Relaxed structures: C2/c Cu6Sn5(001) on Fm-3m SrO(100)

2 cells of Cu6Sn5(001) on 6 of SrO(100), with [010] along [011]; the film is strained by +0.6% and −0.2% in the plane and −0.1% along its normal. The learned potential PET-MAD placed the film on the substrate, for up to three pairs of terminations. DFT then relaxed up to 6 Å on each side of the interface, with the rest of the substrate held and the rest of the film rigid, and the same atoms of each slab alone.

The interface (36 Cu, 42 O, 30 Sn and 42 Sr atoms), relaxed in r2SCAN+rVV10:
150
Lattice="7.2816 0 0 0 10.9224 0 0 0 44.8" pbc="T T F"
Sr 0 0 6.884
Sr 3.64 0 6.884
Sr 0 3.641 6.884
Sr 3.64 3.641 6.884
Sr 0 7.282 6.884
Sr 3.64 7.282 6.884
O 1.819 1.816 6.955
O 5.46 1.816 6.955
O 1.819 5.457 6.955
O 5.46 5.457 6.955
O 1.819 9.098 6.955
O 5.46 9.098 6.955
O 3.639 0.001 9.436
O 7.28 0.001 9.436
Sr 1.821 1.822 9.434
Sr 5.462 1.822 9.434
O 3.639 3.642 9.436
O 7.28 3.642 9.436
Sr 1.821 5.463 9.434
Sr 5.462 5.463 9.434
O 3.639 7.283 9.436
O 7.28 7.283 9.436
Sr 1.821 9.104 9.434
Sr 5.462 9.104 9.434
Sr 0 0 12.016
Sr 3.641 0 12.016
O 1.82 1.82 12.016
O 5.461 1.82 12.016
Sr 0 3.641 12.016
Sr 3.641 3.641 12.016
O 1.82 5.461 12.016
O 5.461 5.461 12.016
Sr 0 7.282 12.016
Sr 3.641 7.282 12.016
O 1.82 9.102 12.016
O 5.461 9.102 12.016
O 0 0 14.59
O 3.641 0 14.59
Sr 1.82 1.82 14.59
Sr 5.461 1.82 14.59
O 0 3.641 14.59
O 3.641 3.641 14.59
Sr 1.82 5.461 14.59
Sr 5.461 5.461 14.59
O 0 7.282 14.59
O 3.641 7.282 14.59
Sr 1.82 9.102 14.59
Sr 5.461 9.102 14.59
Sr 0 0 17.165
Sr 3.641 0 17.165
O 1.82 1.82 17.165
O 5.461 1.82 17.165
Sr 0 3.641 17.165
Sr 3.641 3.641 17.165
O 1.82 5.461 17.165
O 5.461 5.461 17.165
Sr 0 7.282 17.165
Sr 3.641 7.282 17.165
O 1.82 9.102 17.165
O 5.461 9.102 17.165
O 7.274 7.263 19.646
O 3.653 0.037 19.735
Sr 1.845 5.457 19.704
O 3.662 7.263 19.729
Sr 1.831 9.109 19.666
Sr 5.457 9.102 19.683
O 7.268 0.036 19.77
Sr 1.808 1.809 19.799
Sr 5.471 1.822 19.785
O 3.675 3.621 19.819
O 7.258 3.616 19.831
Sr 5.454 5.465 19.757
O 1.839 9.097 22.044
O 1.844 5.452 22.094
Sr 0.041 7.354 22.086
O 5.471 9.088 22.094
Sr 3.642 10.753 22.238
O 1.811 1.715 22.359
Sr 0.077 3.695 22.433
Sr 3.595 3.795 22.406
O 5.516 5.546 22.396
Sr 3.606 7.338 22.434
Sr 7.278 10.769 22.474
O 5.435 1.86 22.621
Cu 2.097 1.36 24.259
Cu 5.913 5.914 24.326
Sn 4.837 1.825 24.74
Sn 1.057 7.279 25.079
Cu 6.136 8.643 25.28
Cu 2.634 3.254 25.567
Cu 1.153 9.902 25.566
Sn 3.77 9.816 25.669
Cu 4.86 4.249 25.799
Sn 0.238 4.338 25.816
Cu 6.207 0.061 26.119
Cu 2.664 5.562 26.26
Sn 1.256 1.32 26.727
Sn 4.953 6.787 26.653
Cu 6.112 2.405 27.171
Cu 2.464 7.901 27.21
Sn 7.277 8.981 27.826
Sn 3.693 3.469 27.997
Cu 6.09 4.715 28.184
Cu 2.413 10.182 28.152
Sn 4.838 0.416 28.401
Sn 1.225 5.908 28.466
Cu 2.399 1.521 29.204
Cu 6.052 7.01 29.158
Sn 7.233 2.581 29.569
Sn 3.593 8.059 29.56
Cu 2.247 3.898 30.135
Cu 5.888 9.359 30.135
Sn 4.62 5.08 30.585
Cu 7.248 5.075 30.584
Sn 0.979 10.541 30.585
Cu 3.607 10.537 30.584
Cu 5.893 0.789 31.041
Cu 2.252 6.25 31.041
Sn 3.576 2.105 31.628
Sn 7.217 7.566 31.628
Cu 6.038 3.169 31.958
Cu 2.397 8.63 31.958
Sn 1.229 4.231 32.729
Sn 4.87 9.692 32.729
Cu 6.065 5.447 33.008
Cu 2.424 10.908 33.008
Sn 7.276 1.238 33.261
Sn 3.635 6.699 33.261
Cu 2.425 2.265 34.066
Cu 6.066 7.726 34.066
Sn 4.887 3.304 34.379
Sn 1.246 8.765 34.379
Cu 2.64 4.637 34.949
Cu 6.281 10.098 34.949
Cu 1.249 0.366 35.349
Cu 4.89 5.827 35.349
Sn 3.91 0.305 35.388
Sn 0.27 5.766 35.388
Cu 6.292 1.533 35.8
Cu 2.651 6.994 35.8
Sn 1.332 2.914 36.607
Sn 4.973 8.375 36.607
Cu 6.064 3.861 36.729
Cu 2.423 9.322 36.729
Cu 2.451 0.754 37.533
Cu 6.092 6.215 37.533
Sn 3.605 5.041 37.617
Sn 7.245 10.502 37.617
Sn 4.737 1.934 37.99
Sn 1.096 7.395 37.99

The strained slab of C2/c Cu6Sn5(001) alone (36 Cu and 30 Sn atoms), relaxed in r2SCAN+rVV10:
66
Lattice="7.2816 0 0 0 10.9224 0 0 0 26.88" pbc="T T F"
Cu 2.646 0.762 6.845
Sn 4.982 1.912 6.771
Cu 6.287 6.222 6.845
Sn 1.341 7.373 6.771
Cu 2.708 3.133 7.549
Cu 6.348 8.594 7.549
Sn 0.309 4.226 7.753
Sn 3.949 9.687 7.752
Cu 4.929 4.334 7.87
Cu 1.288 9.796 7.87
Cu 6.266 0.043 8.263
Cu 2.625 5.504 8.264
Sn 1.216 1.34 8.874
Sn 4.857 6.801 8.874
Cu 6.095 2.413 9.252
Cu 2.454 7.875 9.252
Sn 3.699 3.483 10.012
Sn 0.058 8.945 10.012
Cu 6.1 4.704 10.273
Cu 2.459 10.165 10.273
Sn 4.855 0.413 10.493
Sn 1.215 5.875 10.493
Cu 2.422 1.541 11.286
Cu 6.063 7.002 11.286
Sn 7.24 2.585 11.649
Sn 3.599 8.046 11.649
Cu 2.254 3.907 12.22
Cu 5.895 9.368 12.22
Sn 4.627 5.09 12.669
Cu 7.255 5.085 12.668
Cu 3.614 10.546 12.668
Sn 0.986 10.551 12.669
Cu 5.899 0.798 13.126
Cu 2.259 6.26 13.126
Sn 3.583 2.114 13.713
Sn 7.224 7.576 13.713
Cu 6.045 3.178 14.042
Cu 2.404 8.639 14.042
Sn 1.236 4.24 14.813
Sn 4.876 9.701 14.813
Cu 6.072 5.456 15.092
Cu 2.431 10.917 15.092
Sn 0.001 1.248 15.345
Sn 3.642 6.709 15.345
Cu 2.432 2.275 16.15
Cu 6.072 7.736 16.15
Sn 4.893 3.313 16.463
Sn 1.253 8.774 16.463
Cu 2.647 4.646 17.033
Cu 6.288 10.108 17.033
Cu 1.256 0.375 17.434
Cu 4.897 5.836 17.434
Sn 3.917 0.314 17.473
Sn 0.276 5.776 17.473
Cu 6.298 1.542 17.885
Cu 2.658 7.003 17.885
Sn 1.339 2.923 18.692
Sn 4.979 8.384 18.692
Cu 6.071 3.87 18.813
Cu 2.43 9.331 18.813
Cu 2.458 0.764 19.617
Cu 6.099 6.225 19.617
Sn 3.611 5.051 19.701
Sn 7.252 10.512 19.701
Sn 4.743 1.944 20.075
Sn 1.103 7.405 20.075

The interface (36 Cu, 42 O, 30 Sn and 42 Sr atoms), relaxed in r2SCAN+rVV10:
150
Lattice="7.2816 0 0 0 10.9224 0 0 0 44.8" pbc="T T F"
Sr 0 0 6.764
Sr 3.64 0 6.764
O 1.819 1.816 6.835
O 5.46 1.816 6.835
Sr 0 3.641 6.764
Sr 3.64 3.641 6.764
O 1.819 5.457 6.835
O 5.46 5.457 6.835
Sr 0 7.282 6.764
Sr 3.64 7.282 6.764
O 1.819 9.098 6.835
O 5.46 9.098 6.835
O 3.639 0.001 9.315
O 7.28 0.001 9.315
Sr 1.821 1.822 9.314
Sr 5.462 1.822 9.314
O 3.639 3.642 9.315
O 7.28 3.642 9.315
Sr 1.821 5.463 9.314
Sr 5.462 5.463 9.314
O 3.639 7.283 9.315
O 7.28 7.283 9.315
Sr 1.821 9.104 9.314
Sr 5.462 9.104 9.314
Sr 0 0 11.895
Sr 3.641 0 11.895
O 1.82 1.82 11.895
O 5.461 1.82 11.895
Sr 0 3.641 11.895
Sr 3.641 3.641 11.895
O 1.82 5.461 11.895
O 5.461 5.461 11.895
Sr 0 7.282 11.895
Sr 3.641 7.282 11.895
O 1.82 9.102 11.895
O 5.461 9.102 11.895
O 0 0 14.47
O 3.641 0 14.47
Sr 1.82 1.82 14.47
Sr 5.461 1.82 14.47
O 0 3.641 14.47
O 3.641 3.641 14.47
Sr 1.82 5.461 14.47
Sr 5.461 5.461 14.47
O 0 7.282 14.47
O 3.641 7.282 14.47
Sr 1.82 9.102 14.47
Sr 5.461 9.102 14.47
Sr 0 0 17.044
Sr 3.641 0 17.044
O 1.82 1.82 17.044
O 5.461 1.82 17.044
Sr 0 3.641 17.044
Sr 3.641 3.641 17.044
O 1.82 5.461 17.044
O 5.461 5.461 17.044
Sr 0 7.282 17.044
Sr 3.641 7.282 17.044
O 1.82 9.102 17.044
O 5.461 9.102 17.044
Sr 1.856 1.839 19.579
Sr 5.457 1.843 19.624
O 0.001 3.626 19.581
O 3.667 3.632 19.608
Sr 1.831 5.472 19.573
Sr 5.464 5.467 19.583
O 3.651 7.326 19.638
O 7.272 7.32 19.647
Sr 1.821 9.092 19.635
Sr 5.462 9.092 19.644
O 7.252 10.909 19.633
O 3.687 10.907 19.701
O 1.849 1.817 21.962
O 1.833 5.49 21.964
O 5.471 5.466 21.974
Sr 0.051 0.066 22.122
Sr 0.082 3.703 22.102
O 1.778 9.076 22.13
Sr 3.612 7.18 22.209
Sr 3.593 0.131 22.315
O 5.514 1.843 22.273
Sr 3.648 3.722 22.277
Sr 7.267 7.123 22.317
O 5.478 9.105 22.497
Cu 1.737 9.14 24.016
Cu 5.873 2.039 24.172
Sn 5.349 9.068 24.704
Sn 1.581 3.531 25.094
Sn 0.572 0.435 25.375
Cu 6.481 4.61 25.357
Sn 4.075 5.878 25.373
Cu 3.159 10.224 25.527
Cu 6.503 7.077 26.063
Cu 2.874 1.614 26.32
Sn 1.742 8.011 26.328
Sn 5.299 2.583 26.548
Cu 6.784 9.407 27.137
Cu 3.062 3.966 27.261
Sn 0.695 5.207 27.536
Cu 5.339 5.141 27.607
Cu 1.744 10.561 27.63
Sn 4.422 10.612 27.741
Cu 6.783 0.831 28.011
Cu 3.095 6.351 27.971
Sn 5.397 7.638 28.568
Sn 1.703 2.173 28.679
Cu 6.553 3.246 28.903
Cu 2.925 8.687 28.917
Sn 4.093 4.307 29.732
Sn 0.495 9.73 29.742
Cu 2.925 0.059 29.991
Cu 6.566 5.52 29.991
Sn 5.382 1.284 30.276
Sn 1.741 6.746 30.276
Cu 2.892 2.334 31.045
Cu 6.533 7.795 31.045
Sn 0.424 3.391 31.372
Sn 4.065 8.852 31.372
Cu 2.748 4.706 31.963
Cu 6.388 10.167 31.963
Sn 1.479 0.428 32.413
Cu 4.108 0.423 32.412
Cu 0.467 5.884 32.412
Sn 5.12 5.889 32.413
Cu 6.393 1.597 32.869
Cu 2.752 7.059 32.869
Sn 4.111 2.939 33.454
Sn 0.47 8.4 33.454
Cu 6.531 3.972 33.803
Cu 2.89 9.433 33.803
Sn 1.71 5.05 34.591
Sn 5.351 10.511 34.591
Cu 2.966 0.793 34.797
Cu 6.607 6.255 34.797
Sn 0.545 2.023 35.024
Sn 4.186 7.484 35.024
Cu 2.989 3.079 35.824
Cu 6.63 8.54 35.824
Sn 5.493 4.166 36.366
Sn 1.853 9.627 36.366
Cu 3.164 5.393 36.784
Cu 6.805 10.854 36.784
Cu 1.774 1.195 37.147
Cu 5.414 6.656 37.147
Sn 4.384 1.191 37.25
Sn 0.743 6.652 37.25
Cu 6.783 2.251 37.477
Cu 3.143 7.713 37.477
Sn 1.55 3.693 38.094
Sn 5.191 9.154 38.094

The strained slab of C2/c Cu6Sn5(001) alone (36 Cu and 30 Sn atoms), relaxed in r2SCAN+rVV10:
66
Lattice="7.2816 0 0 0 10.9224 0 0 0 26.88" pbc="T T F"
Cu 6.883 2.697 6.6
Sn 1.867 3.827 7.024
Sn 5.106 8.944 6.96
Cu 0.393 8.999 7.048
Sn 0.589 0.558 7.389
Sn 4.168 5.945 7.434
Cu 2.849 10.128 7.523
Cu 6.604 4.837 7.565
Cu 2.87 1.648 8.371
Cu 6.611 7.143 8.405
Sn 5.306 2.661 8.593
Sn 2.002 7.88 8.602
Cu 6.719 9.479 9.307
Cu 3.11 3.967 9.377
Sn 0.76 5.162 9.73
Cu 1.713 10.636 9.744
Sn 4.369 10.637 9.658
Cu 5.375 5.184 9.759
Cu 6.738 0.896 10.113
Cu 3.165 6.29 10.264
Sn 1.721 2.186 10.795
Sn 5.405 7.68 10.757
Cu 6.562 3.262 11.047
Cu 2.94 8.736 11.059
Sn 0.457 9.753 11.832
Sn 4.132 4.276 11.875
Cu 2.93 0.068 12.131
Cu 6.571 5.53 12.131
Sn 5.387 1.294 12.416
Sn 1.746 6.755 12.416
Cu 2.897 2.343 13.185
Cu 6.538 7.804 13.185
Sn 0.429 3.401 13.512
Sn 4.07 8.862 13.512
Cu 2.752 4.716 14.103
Cu 6.393 10.177 14.103
Sn 1.484 0.437 14.553
Cu 4.112 0.432 14.552
Cu 0.472 5.894 14.552
Sn 5.125 5.898 14.553
Cu 6.398 1.607 15.009
Cu 2.757 7.068 15.009
Sn 4.116 2.948 15.594
Sn 0.475 8.409 15.594
Cu 6.536 3.981 15.942
Cu 2.895 9.443 15.942
Sn 1.715 5.059 16.731
Sn 5.356 10.521 16.731
Cu 2.971 0.803 16.937
Cu 6.612 6.264 16.937
Sn 0.55 2.033 17.164
Sn 4.191 7.494 17.164
Cu 2.994 3.089 17.964
Cu 6.635 8.55 17.964
Sn 5.498 4.175 18.506
Sn 1.857 9.636 18.506
Cu 3.169 5.402 18.924
Cu 6.81 10.863 18.924
Cu 1.778 1.204 19.287
Cu 5.419 6.666 19.287
Sn 4.389 1.201 19.39
Sn 0.748 6.662 19.39
Cu 6.788 2.261 19.617
Cu 3.147 7.722 19.617
Sn 1.555 3.702 20.234
Sn 5.196 9.164 20.234

The interface (36 Cu, 42 O, 30 Sn and 42 Sr atoms), relaxed in r2SCAN+rVV10:
150
Lattice="7.2816 0 0 0 10.9224 0 0 0 44.8" pbc="T T F"
Sr 0 0 6.777
Sr 3.64 0 6.777
O 1.819 1.816 6.848
O 5.46 1.816 6.848
Sr 0 3.641 6.777
Sr 3.64 3.641 6.777
O 1.819 5.457 6.848
O 5.46 5.457 6.848
Sr 0 7.282 6.777
Sr 3.64 7.282 6.777
O 1.819 9.098 6.848
O 5.46 9.098 6.848
O 3.639 0.001 9.328
O 7.28 0.001 9.328
Sr 1.821 1.822 9.327
Sr 5.462 1.822 9.327
O 3.639 3.642 9.328
O 7.28 3.642 9.328
Sr 1.821 5.463 9.327
Sr 5.462 5.463 9.327
O 3.639 7.283 9.328
O 7.28 7.283 9.328
Sr 1.821 9.104 9.327
Sr 5.462 9.104 9.327
Sr 0 0 11.908
Sr 3.641 0 11.908
O 1.82 1.82 11.908
O 5.461 1.82 11.908
Sr 0 3.641 11.908
Sr 3.641 3.641 11.908
O 1.82 5.461 11.908
O 5.461 5.461 11.908
Sr 0 7.282 11.908
Sr 3.641 7.282 11.908
O 1.82 9.102 11.908
O 5.461 9.102 11.908
O 0 0 14.483
O 3.641 0 14.483
Sr 1.82 1.82 14.483
Sr 5.461 1.82 14.483
O 0 3.641 14.483
O 3.641 3.641 14.483
Sr 1.82 5.461 14.483
Sr 5.461 5.461 14.483
O 0 7.282 14.483
O 3.641 7.282 14.483
Sr 1.82 9.102 14.483
Sr 5.461 9.102 14.483
Sr 0 0 17.057
Sr 3.641 0 17.057
O 1.82 1.82 17.057
O 5.461 1.82 17.057
Sr 0 3.641 17.057
Sr 3.641 3.641 17.057
O 1.82 5.461 17.057
O 5.461 5.461 17.057
Sr 0 7.282 17.057
Sr 3.641 7.282 17.057
O 1.82 9.102 17.057
O 5.461 9.102 17.057
Sr 1.83 1.827 19.622
Sr 5.441 1.813 19.617
O 0.026 3.612 19.626
O 3.614 3.618 19.634
Sr 1.826 5.464 19.59
Sr 5.457 5.489 19.584
O 3.669 7.309 19.643
O 7.264 7.306 19.644
Sr 1.837 9.105 19.633
O 0.003 0.008 19.666
O 3.64 0.004 19.703
Sr 5.458 9.088 19.651
O 5.443 1.787 22.03
O 1.834 5.437 21.996
O 5.467 5.492 21.976
O 1.849 9.129 22.033
Sr 7.183 3.723 22.145
Sr 7.257 0.016 22.171
Sr 3.704 3.714 22.187
Sr 0.11 7.189 22.231
Sr 3.568 7.218 22.254
Sr 3.638 0.006 22.381
O 1.814 1.917 22.491
O 5.545 9.035 22.462
Sn 1.649 2.334 24.635
Sn 5.61 8.613 24.66
Sn 4.63 5.323 25.137
Cu 7.063 4.051 25.293
Cu 3.313 9.462 25.338
Sn 0.847 10.47 25.279
Cu 6.912 6.489 25.901
Cu 3.334 0.906 26.034
Sn 5.779 1.913 26.098
Sn 2.136 7.288 26.085
Cu 3.475 3.279 26.813
Cu 7.151 8.713 27.067
Cu 5.762 4.433 27.386
Sn 1.145 4.521 27.473
Cu 2.117 9.893 27.483
Sn 4.768 9.977 27.509
Cu 3.516 5.612 27.737
Cu 7.145 0.191 27.772
Sn 2.145 1.512 28.378
Sn 5.767 6.928 28.362
Cu 6.959 2.563 28.676
Cu 3.319 7.99 28.662
Sn 4.502 3.593 29.478
Sn 0.887 9.035 29.547
Cu 6.94 4.851 29.769
Cu 3.288 10.292 29.811
Sn 5.763 0.612 30.038
Sn 2.122 6.073 30.038
Cu 3.273 1.661 30.807
Cu 6.914 7.122 30.807
Sn 0.805 2.718 31.134
Sn 4.446 8.18 31.134
Cu 3.128 4.034 31.726
Cu 6.769 9.495 31.726
Cu 0.848 5.211 32.174
Sn 5.501 5.216 32.175
Sn 1.86 10.677 32.175
Cu 4.488 10.672 32.174
Cu 6.774 0.925 32.631
Cu 3.133 6.386 32.631
Sn 4.457 2.241 33.219
Sn 0.816 7.702 33.219
Cu 6.919 3.292 33.547
Cu 3.279 8.753 33.547
Sn 2.088 4.393 34.354
Sn 5.729 9.855 34.354
Cu 3.342 0.117 34.58
Cu 6.983 5.578 34.58
Sn 0.913 1.336 34.833
Sn 4.554 6.797 34.833
Cu 3.307 2.412 35.599
Cu 6.948 7.873 35.599
Sn 5.731 3.481 35.959
Sn 2.09 8.942 35.959
Cu 3.5 4.785 36.579
Cu 7.141 10.247 36.579
Cu 2.156 0.493 36.974
Sn 4.826 0.613 37.026
Cu 5.797 5.954 36.974
Sn 1.185 6.074 37.026
Cu 7.219 1.704 37.292
Cu 3.578 7.165 37.292
Cu 7.16 4.083 37.993
Cu 3.519 9.544 37.993
Sn 2.197 2.927 38.053
Sn 5.838 8.388 38.053

The strained slab of C2/c Cu6Sn5(001) alone (36 Cu and 30 Sn atoms), relaxed in r2SCAN+rVV10:
66
Lattice="7.2816 0 0 0 10.9224 0 0 0 26.88" pbc="T T F"
Sn 1.958 2.859 6.793
Sn 5.598 8.32 6.793
Sn 4.481 5.252 7.147
Sn 0.84 10.713 7.147
Cu 6.956 4.073 7.256
Cu 3.315 9.534 7.255
Cu 3.285 0.959 8.053
Sn 5.814 1.897 8.111
Cu 6.927 6.421 8.053
Sn 2.173 7.359 8.111
Cu 3.505 3.294 8.966
Cu 7.145 8.755 8.966
Sn 1.119 4.517 9.417
Cu 5.74 4.458 9.434
Cu 2.099 9.919 9.433
Sn 4.76 9.979 9.417
Cu 7.122 0.189 9.804
Cu 3.481 5.65 9.805
Sn 2.097 1.512 10.392
Sn 5.738 6.973 10.392
Cu 6.933 2.567 10.707
Cu 3.292 8.028 10.707
Sn 4.485 3.583 11.511
Sn 0.844 9.044 11.511
Cu 6.918 4.849 11.786
Cu 3.277 10.31 11.786
Sn 5.748 0.609 12.064
Sn 2.107 6.07 12.064
Cu 3.258 1.658 12.833
Cu 6.899 7.119 12.833
Sn 0.79 2.715 13.16
Sn 4.431 8.177 13.16
Cu 3.113 4.031 13.751
Cu 6.754 9.492 13.751
Cu 0.833 5.208 14.2
Sn 5.486 5.213 14.201
Sn 1.845 10.674 14.201
Cu 4.473 10.669 14.2
Cu 6.759 0.922 14.657
Cu 3.118 6.383 14.657
Sn 4.442 2.238 15.244
Sn 0.801 7.699 15.244
Cu 6.904 3.289 15.573
Cu 3.264 8.75 15.573
Sn 2.073 4.391 16.379
Sn 5.714 9.852 16.379
Cu 3.327 0.114 16.606
Cu 6.968 5.575 16.606
Sn 0.898 1.333 16.859
Sn 4.539 6.795 16.859
Cu 3.292 2.409 17.624
Cu 6.933 7.871 17.624
Sn 5.715 3.478 17.985
Sn 2.075 8.939 17.985
Cu 3.485 4.783 18.604
Cu 7.126 10.244 18.604
Cu 2.141 0.49 19
Cu 5.782 5.951 19
Sn 4.811 0.61 19.052
Sn 1.17 6.072 19.052
Cu 7.204 1.701 19.318
Cu 3.563 7.162 19.318
Cu 7.145 4.08 20.019
Cu 3.504 9.541 20.019
Sn 2.182 2.924 20.079
Sn 5.823 8.385 20.079
